Relaxed surfaces of Hf3Os2Pd2 (I4/mmm)

Miller indices refer to the conventional cell with roughly a = 3.3 Å, c = 22.0 Å. A slab's termination, or an adsorbate's site, needn't be the most stable one. Unless it was free, the lattice is the bulk crystal's, which may come from another functional.

A (001) slab (Hf3Os2Pd2), relaxed in r2SCAN:
7
Lattice="3.2829 0 0 0 3.2829 0 0 0 24.3603" pbc="T T F"
Pd 0 0 7.42
Hf 1.641 1.641 8.921
Os 0 0 10.546
Hf 1.641 1.641 12.18
Os 0 0 13.814
Hf 1.641 1.641 15.439
Pd 0 0 16.94
